Relaxed structures: Fm-3m Li2S(111) on Fm-3m K2O(111)

4 cells of Li2S(111) on 3 of K2O(111), with [1-10] along [1-21]; the film is strained by −3.1% and −3.1% in the plane and +1.3% along its normal. The learned potential PET-MAD placed the film on the substrate, for up to three pairs of terminations. DFT then relaxed up to 6 Å on each side of the interface, with the rest of the substrate held and the rest of the film rigid, and the same atoms of each slab alone.

The interface (30 K, 48 Li, 15 O and 24 S atoms), relaxed in r2SCAN+rVV10:
117
Lattice="0 7.7545 0 -6.7156 -3.8772 0 0 0 50.4" pbc="T T F"
K -6.714 1.284 6.98
K -2.237 1.284 6.98
K -4.475 5.161 6.98
O -4.477 2.579 8.027
O 0 2.579 8.027
O -2.238 6.456 8.027
K -4.474 -0.004 8.934
K -6.713 3.873 8.934
K -2.235 3.873 8.934
K -4.479 2.581 10.759
K -0.002 2.581 10.759
K -2.241 6.459 10.759
O -4.474 -0.002 11.673
O -6.713 3.875 11.673
O -2.236 3.875 11.673
K -4.477 -2.585 12.569
K -2.239 1.292 12.569
K 0 5.17 12.569
K -4.477 0 14.396
K 0 0 14.396
K -2.239 3.877 14.396
O -4.477 -2.585 15.31
O -2.239 1.292 15.31
O 0 5.17 15.31
K -2.239 -1.292 16.224
K -4.477 2.585 16.224
K 0 2.585 16.224
K -4.477 -2.585 18.052
K -2.239 1.292 18.052
K 0 5.17 18.052
O -6.667 -1.331 18.947
O -4.536 2.553 18.949
O -2.232 -1.218 18.95
K -2.252 3.907 19.762
K -4.49 -0.023 19.863
K -6.695 3.874 19.883
K -2.218 -1.072 21.747
K -4.535 2.465 21.716
K -0.009 2.559 21.705
O -2.258 3.921 22.258
O -4.511 -0.027 22.688
O -6.675 3.886 22.803
K -4.324 5.033 23.316
K -0.369 5.102 23.573
K -2.243 1.862 23.838
Li -4.351 0.059 24.463
Li -6.636 3.851 24.667
Li -3.068 5.566 26.013
S -1.982 -0.254 26.082
S -5.302 1.691 26.095
S -5.335 -2.171 26.188
Li -6.446 -0.242 26.203
S -1.938 3.68 26.305
Li -0.965 1.609 27.033
Li -4.221 3.518 26.983
Li -0.754 5.749 27.041
Li -4.061 -0.03 27.113
Li -5.313 -2.17 28.634
Li -1.944 -0.236 28.689
Li -5.314 1.73 28.672
Li -1.955 3.674 28.677
S -4.19 -0.216 29.511
S -0.836 1.712 29.512
S -4.198 3.656 29.513
S -0.823 5.607 29.524
Li -6.429 -0.218 30.37
Li -3.071 1.721 30.37
Li -6.429 3.66 30.37
Li -3.071 5.598 30.37
Li -4.19 -0.218 31.991
Li -0.832 1.721 31.991
Li -4.19 3.659 31.991
Li -0.832 5.598 31.991
S -6.428 -0.218 32.837
S -3.07 1.721 32.837
S -6.428 3.659 32.837
S -3.07 5.598 32.837
Li -5.31 -2.156 33.681
Li -1.952 -0.218 33.681
Li -5.31 1.721 33.681
Li -1.952 3.66 33.681
Li -6.429 -0.218 35.302
Li -3.071 1.721 35.302
Li -6.429 3.659 35.302
Li -3.071 5.598 35.302
S -5.309 -2.157 36.148
S -1.951 -0.218 36.148
S -5.309 1.721 36.148
S -1.951 3.659 36.148
Li -4.191 -0.218 36.992
Li -0.833 1.721 36.992
Li -4.191 3.659 36.992
Li -0.833 5.598 36.992
Li -5.309 -2.157 38.613
Li -1.952 -0.218 38.613
Li -5.309 1.721 38.613
Li -1.952 3.659 38.613
S -4.191 -0.219 39.442
S -0.833 1.72 39.442
S -4.191 3.658 39.442
S -0.833 5.597 39.442
Li -6.431 -0.221 40.293
Li -3.073 1.718 40.293
Li -6.431 3.657 40.293
Li -3.073 5.595 40.293
Li -4.185 -0.216 41.894
Li -0.827 1.723 41.894
Li -4.185 3.662 41.894
Li -0.827 5.6 41.894
S -6.426 -0.22 42.775
S -3.069 1.719 42.775
S -6.426 3.658 42.775
S -3.069 5.596 42.775
Li -5.309 -2.159 43.493
Li -1.951 -0.22 43.493
Li -5.309 1.719 43.493
Li -1.951 3.657 43.493

The strained slab of Fm-3m Li2S(111) alone (48 Li and 24 S atoms), relaxed in r2SCAN+rVV10:
72
Lattice="0 7.7545 0 -6.7156 -3.8772 0 0 0 32" pbc="T T F"
Li -6.437 -0.202 7.007
Li -3.078 1.733 7.001
Li -6.436 3.672 7.008
Li -3.078 5.611 7.003
S -5.316 -2.146 7.721
S -1.96 -0.206 7.722
S -5.316 1.733 7.722
S -1.958 3.672 7.716
Li -4.2 -0.206 8.595
Li -0.84 1.733 8.594
Li -4.197 3.67 8.593
Li -0.837 5.607 8.594
Li -5.317 -2.147 10.195
Li -1.961 -0.208 10.193
Li -5.319 1.732 10.197
Li -1.961 3.669 10.198
S -4.198 -0.209 11.049
S -0.84 1.73 11.048
S -4.198 3.669 11.048
S -0.841 5.607 11.048
Li -6.437 -0.209 11.876
Li -3.08 1.729 11.876
Li -6.437 3.668 11.876
Li -3.08 5.607 11.876
Li -4.198 -0.209 13.497
Li -0.84 1.729 13.497
Li -4.198 3.668 13.497
Li -0.84 5.606 13.497
S -6.436 -0.209 14.343
S -3.079 1.729 14.343
S -6.436 3.668 14.343
S -3.079 5.606 14.343
Li -5.318 -2.148 15.187
Li -1.96 -0.209 15.187
Li -5.318 1.729 15.187
Li -1.96 3.668 15.187
Li -6.437 -0.209 16.808
Li -3.079 1.729 16.808
Li -6.437 3.668 16.808
Li -3.079 5.606 16.808
S -5.317 -2.148 17.654
S -1.959 -0.209 17.654
S -5.317 1.729 17.654
S -1.959 3.668 17.654
Li -4.199 -0.209 18.498
Li -0.841 1.729 18.498
Li -4.199 3.668 18.498
Li -0.841 5.607 18.498
Li -5.317 -2.148 20.119
Li -1.96 -0.209 20.119
Li -5.317 1.729 20.119
Li -1.96 3.668 20.119
S -4.199 -0.211 20.948
S -0.841 1.728 20.948
S -4.199 3.667 20.948
S -0.841 5.605 20.948
Li -6.439 -0.212 21.799
Li -3.081 1.727 21.799
Li -6.439 3.665 21.799
Li -3.081 5.604 21.799
Li -4.193 -0.207 23.399
Li -0.835 1.732 23.399
Li -4.193 3.67 23.399
Li -0.835 5.609 23.399
S -6.434 -0.211 24.28
S -3.077 1.728 24.28
S -6.434 3.666 24.28
S -3.077 5.605 24.28
Li -5.317 -2.15 24.999
Li -1.959 -0.211 24.999
Li -5.317 1.727 24.999
Li -1.959 3.666 24.999
